Relaxed structures: R-3 ScCl3(0001) on P-3m1 Ge2Sb2Te5(0001)

3 cells of ScCl3(0001) on 7 of Ge2Sb2Te5(0001), with [01-10] along [5-4-10]; the film is strained by +2.1% and +2.1% in the plane and −0.5% along its normal. The learned potential PET-MAD placed the film on the substrate, for up to three pairs of terminations. DFT then relaxed up to 6 Å on each side of the interface, with the rest of the substrate held and the rest of the film rigid, and the same atoms of each slab alone.

The strained slab of R-3 ScCl3(0001) alone (72 Cl and 24 Sc atoms), relaxed in r2SCAN+rVV10:
96
Lattice="-2.1216 11.0243 0 -8.4865 -7.3495 0 0 0 33.6" pbc="T T F"
Cl -8.596 -4.317 6.613
Cl -6.104 -1.747 6.613
Cl -9.368 -0.288 6.614
Cl -3.003 0.936 6.613
Cl -6.474 1.809 6.612
Cl -10.347 3.152 6.612
Cl -3.983 4.377 6.613
Cl -7.247 5.835 6.614
Cl -4.352 7.932 6.612
Sc -6.609 -3.751 8.021
Sc -7.314 -0.075 8.022
Sc -0.952 1.15 8.023
Sc -4.487 2.376 8.02
Sc -5.194 6.052 8.023
Sc -2.365 8.5 8.02
Cl -7.443 -5.643 9.421
Cl -4.554 -3.529 9.424
Cl -7.83 -2.084 9.42
Cl -1.465 -0.859 9.42
Cl -5.321 0.482 9.421
Cl -8.797 1.372 9.422
Cl -2.432 2.596 9.423
Cl -5.71 4.04 9.419
Cl -3.199 6.607 9.421
Cl -8.928 -4.186 12.471
Cl -5.816 -1.526 12.473
Cl -9.312 -0.648 12.472
Cl -2.947 0.577 12.472
Cl -6.806 1.938 12.471
Cl -10.06 3.374 12.473
Cl -3.695 4.599 12.473
Cl -7.191 5.477 12.472
Cl -4.684 8.063 12.471
Sc -3.775 -1.303 13.894
Sc -7.311 -0.078 13.868
Sc -0.946 1.147 13.868
Sc -8.018 3.597 13.894
Sc -1.653 4.822 13.894
Sc -5.189 6.047 13.868
Cl -7.389 -5.976 15.289
Cl -4.284 -3.321 15.289
Cl -8.137 -1.961 15.286
Cl -1.772 -0.736 15.286
Cl -5.267 0.148 15.289
Cl -8.527 1.579 15.289
Cl -2.162 2.803 15.289
Cl -6.015 4.163 15.286
Cl -3.146 6.273 15.289
Cl -8.645 -3.976 18.313
Cl -5.776 -1.873 18.312
Cl -9.635 -0.512 18.311
Cl -3.27 0.713 18.311
Cl -6.524 2.149 18.313
Cl -10.019 3.027 18.312
Cl -3.655 4.252 18.312
Cl -7.513 5.613 18.311
Cl -4.402 8.274 18.313
Sc -6.604 -3.753 19.734
Sc -3.775 -1.303 19.708
Sc -4.482 2.372 19.734
Sc -8.018 3.597 19.708
Sc -1.653 4.822 19.708
Sc -2.36 8.496 19.734
Cl -7.113 -5.771 21.129
Cl -4.601 -3.186 21.126
Cl -8.096 -2.301 21.129
Cl -1.731 -1.077 21.129
Cl -4.991 0.353 21.129
Cl -8.844 1.713 21.126
Cl -2.479 2.938 21.126
Cl -5.974 3.823 21.129
Cl -2.87 6.478 21.129
Cl -8.6 -4.315 24.178
Cl -6.093 -1.75 24.179
Cl -9.368 -0.307 24.181
Cl -3.003 0.918 24.181
Cl -6.479 1.81 24.178
Cl -10.336 3.15 24.179
Cl -3.971 4.375 24.179
Cl -7.246 5.818 24.181
Cl -4.357 7.935 24.178
Sc -6.607 -3.755 25.58
Sc -7.314 -0.081 25.578
Sc -0.949 1.144 25.578
Sc -4.485 2.369 25.58
Sc -5.192 6.043 25.578
Sc -2.364 8.494 25.58
Cl -7.448 -5.639 26.987
Cl -4.554 -3.543 26.988
Cl -7.817 -2.085 26.988
Cl -1.452 -0.86 26.988
Cl -5.326 0.486 26.987
Cl -8.797 1.357 26.988
Cl -2.432 2.582 26.988
Cl -5.695 4.04 26.988
Cl -3.204 6.611 26.987
